Relaxed surfaces of ScFeP (P-62m)

Miller indices refer to the conventional cell with roughly a = 6.4 Å, c = 3.6 Å. A slab's termination, or an adsorbate's site, needn't be the most stable one. Unless it was free, the lattice is the bulk crystal's, which may come from another functional.

A (11-21) slab (12 Fe, 12 P and 12 Sc atoms, net moment 5.3 μB), relaxed in RPBE with the first 18 atoms held:
36
Lattice="7.3614 0 0 1.0906 7.2873 0 0 0 23.3075" pbc="T T F"
P 7.568 2.587 9.841
P 4.762 0.156 9.85
Sc 2.232 0.9 10.059
Sc 7.221 5.198 10.062
Fe 2.355 3.752 10.417
Fe 4.396 5.507 10.421
Sc 5.046 2.672 10.607
P 2.172 6.034 11.034
Fe 6.893 0.533 11.076
P 3.031 2.164 12.241
P 5.837 4.595 12.231
Sc 0.501 2.908 12.45
Sc 5.489 7.206 12.452
Fe 1.574 0.228 12.812
Fe 7.985 5.761 12.808
Sc 3.314 4.681 12.998
P 6.711 0.755 13.425
Fe 5.161 2.542 13.467
P 2.006 0.594 7.425
P 7.57 5.381 7.433
Sc 1.537 3.183 7.663
Sc 5.076 6.23 7.669
Sc 6.74 0.697 8.1
Fe 3.99 1.784 8.232
Fe 6.104 3.588 8.239
P 3.883 4.048 8.566
Fe 2.358 5.833 8.643
Sc 2.764 1.826 14.85
Sc 6.212 4.801 14.845
P 1.353 4.064 14.882
P 4.209 6.532 14.876
Fe 5.2 0.423 15.032
Fe 7.238 2.184 15.02
Sc 1.617 6.649 15.318
Fe 3.619 4.325 15.592
P 5.12 2.577 15.822

A (11-21) slab (12 Fe, 12 P and 12 Sc atoms, net moment 5.5 μB), relaxed in RPBE with the first 22 atoms held:
36
Lattice="7.3614 0 0 1.0906 7.2873 0 0 0 23.3075" pbc="T T F"
P 2.006 0.594 6.175
P 7.57 5.381 6.183
Sc 1.537 3.183 6.413
Sc 5.076 6.23 6.419
Sc 6.74 0.697 6.85
Fe 3.99 1.784 6.982
Fe 6.104 3.588 6.989
P 3.883 4.048 7.316
Fe 2.358 5.833 7.393
P 4.762 0.156 8.6
P 7.568 2.587 8.591
Sc 2.232 0.9 8.809
Sc 7.221 5.198 8.812
Fe 2.355 3.752 9.167
Fe 4.396 5.507 9.171
Sc 5.046 2.672 9.357
Fe 6.893 0.533 9.826
P 2.172 6.034 9.784
P 3.031 2.164 10.991
P 5.837 4.595 10.981
Sc 0.501 2.908 11.2
Sc 5.489 7.206 11.202
Fe 1.588 0.219 11.595
Fe 8 5.738 11.571
Sc 3.317 4.688 11.782
P 6.745 0.697 12.078
Fe 5.165 2.568 12.151
Sc 2.77 1.822 13.593
P 1.352 4.055 13.631
Sc 6.221 4.803 13.591
P 4.22 6.536 13.633
Fe 5.233 0.416 13.714
Fe 7.239 2.15 13.696
Sc 1.614 6.652 14.057
Fe 3.631 4.315 14.35
P 5.139 2.561 14.518

A (11-21) slab (12 Fe, 12 P and 12 Sc atoms, net moment 5.4 μB), relaxed in RPBE with the first 20 atoms held:
36
Lattice="7.3614 0 0 1.0906 7.2873 0 0 0 23.3075" pbc="T T F"
P 5.12 2.577 6.235
Fe 3.619 4.325 6.465
Sc 1.617 6.649 6.739
Fe 5.2 0.423 7.026
Fe 7.238 2.184 7.037
Sc 2.764 1.826 7.208
P 1.353 4.064 7.175
Sc 6.212 4.801 7.213
P 4.209 6.532 7.181
P 6.711 0.755 8.633
Fe 5.161 2.542 8.591
Sc 3.314 4.681 9.059
Fe 1.574 0.228 9.245
Fe 7.985 5.761 9.25
Sc 0.501 2.908 9.608
Sc 5.489 7.206 9.605
P 3.031 2.164 9.817
P 5.837 4.595 9.826
Fe 6.893 0.533 10.981
P 2.172 6.034 11.023
Sc 5.026 2.691 11.442
Fe 2.344 3.756 11.654
Fe 4.38 5.514 11.662
Sc 2.226 0.888 12.011
Sc 7.237 5.213 12.01
P 4.782 0.167 12.216
P 7.555 2.563 12.226
Fe 2.356 5.832 13.434
P 3.879 4.047 13.508
Fe 3.989 1.785 13.831
Fe 6.099 3.588 13.819
Sc 6.74 0.696 13.982
Sc 1.532 3.182 14.394
Sc 5.076 6.234 14.391
P 2.006 0.597 14.646
P 7.567 5.38 14.636

A (11-21) slab with N added as an adsorbate (12 Fe, 1 N, 12 P and 12 Sc atoms, net moment 5.3 μB), relaxed in RPBE with the first 20 atoms held:
37
Lattice="7.3614 0 0 1.0906 7.2873 0 0 0 23.3075" pbc="T T F"
P 5.12 2.577 6.235
Fe 3.619 4.325 6.465
Sc 1.617 6.649 6.739
Fe 5.2 0.423 7.026
Fe 7.238 2.184 7.037
Sc 2.764 1.826 7.208
P 1.353 4.064 7.175
Sc 6.212 4.801 7.213
P 4.209 6.532 7.181
P 6.711 0.755 8.633
Fe 5.161 2.542 8.591
Sc 3.314 4.681 9.059
Fe 1.574 0.228 9.245
Fe 7.985 5.761 9.25
Sc 0.501 2.908 9.608
Sc 5.489 7.206 9.605
P 3.031 2.164 9.817
P 5.837 4.595 9.826
Fe 6.893 0.533 10.981
P 2.172 6.034 11.023
Sc 5.04 2.681 11.447
Fe 2.328 3.759 11.633
Fe 4.382 5.531 11.63
Sc 2.234 0.88 12.002
Sc 7.244 5.204 11.996
P 4.792 0.151 12.214
P 7.571 2.551 12.224
P 3.855 4.07 13.392
Fe 2.365 5.821 13.425
Sc 6.804 0.627 14.026
Fe 4.113 1.811 13.992
Fe 6.047 3.477 13.997
Sc 1.581 3.161 14.402
Sc 5.08 6.182 14.398
P 7.565 5.311 14.642
P 2.054 0.573 14.659
N 5.612 2.025 14.954
